Relaxed structures: Fm-3m RbI(100) on Pm-3m Sr3BiN(100)

2 cells of RbI(100) on 2 of Sr3BiN(100), with [011] along [001]; the film is strained by +0.7% and +0.7% in the plane and +0.2% along its normal. The learned potential PET-MAD placed the film on the substrate, for up to three pairs of terminations. DFT then relaxed up to 6 Å on each side of the interface, with the rest of the substrate held and the rest of the film rigid, and the same atoms of each slab alone.

The interface (10 Bi, 10 I, 10 N, 10 Rb and 30 Sr atoms), relaxed in r2SCAN+rVV10:
70
Lattice="0 5.2091 0 -10.4183 0 0 0 0 57.6" pbc="T T F"
Sr -3.163 0.001 7.067
N -2.515 2.593 7.156
Sr -0.294 2.605 7.186
Bi -10.411 5.207 9.512
Sr -2.956 2.603 9.592
Sr -7.599 2.603 9.677
Bi -5.247 5.207 9.837
N -7.813 2.603 12.132
Sr -0.031 2.604 12.097
Sr -7.842 0 12.204
Sr -2.582 0 12.196
Sr -5.191 2.604 12.327
N -2.599 2.602 12.266
Bi -5.209 0 14.815
Bi 0 0 14.815
Sr -7.814 2.605 14.815
Sr -2.605 2.605 14.815
Sr -7.814 0 17.419
Sr -2.605 0 17.419
N -7.814 2.605 17.419
Sr -5.209 2.605 17.419
N -2.605 2.605 17.419
Sr 0 2.605 17.419
Bi -5.209 0 20.024
Bi 0 0 20.024
Sr -7.814 2.605 20.024
Sr -2.605 2.605 20.024
Sr -7.814 0 22.628
Sr -2.605 0 22.628
N -7.814 2.605 22.628
Sr -5.209 2.605 22.628
N -2.605 2.605 22.628
Sr 0 2.605 22.628
Bi -5.209 0 25.233
Bi 0 0 25.233
Sr -7.814 2.605 25.233
Sr -2.605 2.605 25.233
Sr -10.416 2.605 27.735
Sr -2.648 0 27.829
N -7.832 2.605 27.832
Sr -7.818 0 27.861
N -2.619 2.605 27.908
Sr -5.266 2.605 27.956
Bi -0.074 0.001 30.242
Sr -2.442 2.605 30.34
Bi -5.229 0 30.505
Sr -8.149 2.606 30.471
Sr -5.476 2.604 32.847
Sr -8.385 0.002 32.965
N -7.719 2.603 33.005
I -5.064 0 35.517
Rb -2.316 2.605 35.7
I -10.303 0.001 35.926
Rb -7.828 2.605 35.899
I -2.589 2.597 39.402
Rb -5.189 5.202 39.397
I -7.776 2.597 39.545
Rb -10.386 5.202 39.529
Rb -7.811 2.592 43.125
Rb -2.602 2.592 43.125
I -10.416 5.197 43.125
I -5.207 5.197 43.125
I -7.816 2.594 46.785
I -2.607 2.594 46.785
Rb -10.405 5.207 46.793
Rb -5.196 5.207 46.793
Rb -7.81 2.597 50.433
Rb -2.601 2.597 50.433
I -10.416 5.201 50.459
I -5.207 5.201 50.459

The strained slab of Fm-3m RbI(100) alone (10 I and 10 Rb atoms), relaxed in r2SCAN+rVV10:
20
Lattice="0 5.2091 0 -10.4183 0 0 0 0 28" pbc="T T F"
I -5.217 0.031 6.662
I -0.007 0.034 6.671
Rb -7.815 2.633 6.703
Rb -2.606 2.631 6.712
I -7.846 2.597 10.348
Rb -5.244 5.2 10.335
Rb -0.028 5.207 10.339
I -2.642 2.597 10.352
Rb -7.852 2.58 14.005
Rb -2.643 2.58 14.005
I -5.247 5.185 14.005
I -0.038 5.185 14.005
I -7.857 2.582 17.665
I -2.648 2.582 17.665
Rb -5.236 5.195 17.672
Rb -0.027 5.195 17.672
Rb -7.85 2.585 21.313
Rb -2.641 2.585 21.313
I -5.248 5.189 21.338
I -0.038 5.189 21.338
